Relaxed structures: SrBiF5

In SrBiF5, a fraction x of the Sr atoms was replaced by Ca. Every composition used one cell of 14 atoms with 2 of these sites, and the atoms and the lattice relaxed.

SrBiF5 (C2/c), relaxed in r2SCAN (our DFT code):
{"group": "C2/c", "cell": {"a": 4.364, "b": 16.03, "c": 5.781, "beta": 92.68}, "sites": [["Bi", "4e", 0, 0.4226, 0.75], ["F", "4e", 0, 0.131, 0.25], ["F", "8f", 0.0068, 0.3076, 0.4949], ["F", "8f", 0.2437, 0.4582, 0.1083], ["Sr", "4e", 0, 0.179, 0.75]]}

SrBiF5 (C2/c), relaxed in SOGGA (VASP):
{"group": "C2/c", "cell": {"a": 4.349, "b": 15.953, "c": 5.767, "beta": 92.8}, "sites": [["Bi", "4e", 0, 0.4226, 0.75], ["F", "4e", 0, 0.1312, 0.25], ["F", "8f", 0.0068, 0.3073, 0.4947], ["F", "8f", 0.244, 0.4579, 0.1087], ["Sr", "4e", 0, 0.1792, 0.75]]}

SrCaBi2F10 (C2), unstable to distortion according to a learned potential, relaxed in PBEsol (our DFT code):
{"group": "C2", "cell": {"a": 4.31, "b": 15.757, "c": 5.726, "beta": 93.24}, "sites": [["Bi", "2a", 0, 0.5793, 0], ["Bi", "2b", 0, 0.4236, 0.5], ["Ca", "2b", 0, 0.1814, 0.5], ["F", "2a", 0, 0.1345, 0], ["F", "2b", 0, 0.8693, 0.5], ["F", "4c", 0.0036, 0.6927, 0.7351], ["F", "4c", 0.0045, 0.3022, 0.253], ["F", "4c", 0.2423, 0.4563, 0.8623], ["F", "4c", 0.2486, 0.0456, 0.6368], ["Sr", "2a", 0, 0.8184, 0]]}

SrCaBi2F10 (C2), unstable to distortion according to a learned potential, relaxed in SOGGA (VASP):
{"group": "C2", "cell": {"a": 4.302, "b": 15.74, "c": 5.71, "beta": 92.97}, "sites": [["Bi", "2a", 0, 0.5793, 0], ["Bi", "2b", 0, 0.4235, 0.5], ["Ca", "2b", 0, 0.181, 0.5], ["F", "2a", 0, 0.1353, 0], ["F", "2b", 0, 0.8687, 0.5], ["F", "4c", 0.0047, 0.3025, 0.2525], ["F", "4c", 0.0052, 0.6924, 0.7343], ["F", "4c", 0.2431, 0.4565, 0.8621], ["F", "4c", 0.2477, 0.0455, 0.6371], ["Sr", "2a", 0, 0.8184, 0]]}

CaBiF5 (C2/c), unstable to distortion according to a learned potential, relaxed in r2SCAN (our DFT code):
{"group": "C2/c", "cell": {"a": 4.293, "b": 15.602, "c": 5.626, "beta": 93.16}, "sites": [["Bi", "4e", 0, 0.4208, 0.75], ["Ca", "4e", 0, 0.1821, 0.75], ["F", "4e", 0, 0.1345, 0.25], ["F", "8f", 0.0026, 0.3026, 0.4933], ["F", "8f", 0.2499, 0.0477, 0.8815]]}

CaBiF5 (C2/c), unstable to distortion according to a learned potential, relaxed in PBEsol (our DFT code):
{"group": "C2/c", "cell": {"a": 4.306, "b": 15.534, "c": 5.639, "beta": 93.99}, "sites": [["Bi", "4e", 0, 0.421, 0.75], ["Ca", "4e", 0, 0.1823, 0.75], ["F", "4e", 0, 0.133, 0.25], ["F", "8f", 0.0002, 0.3019, 0.0055], ["F", "8f", 0.2483, 0.4521, 0.1199]]}

CaBiF5 (C2/c), unstable to distortion according to a learned potential, relaxed in SOGGA (VASP):
{"group": "C2/c", "cell": {"a": 4.29, "b": 15.531, "c": 5.619, "beta": 93.5}, "sites": [["Bi", "4e", 0, 0.4211, 0.75], ["Ca", "4e", 0, 0.1823, 0.75], ["F", "4e", 0, 0.1341, 0.25], ["F", "8f", 0.0014, 0.3024, 0.4933], ["F", "8f", 0.2497, 0.4524, 0.1193]]}
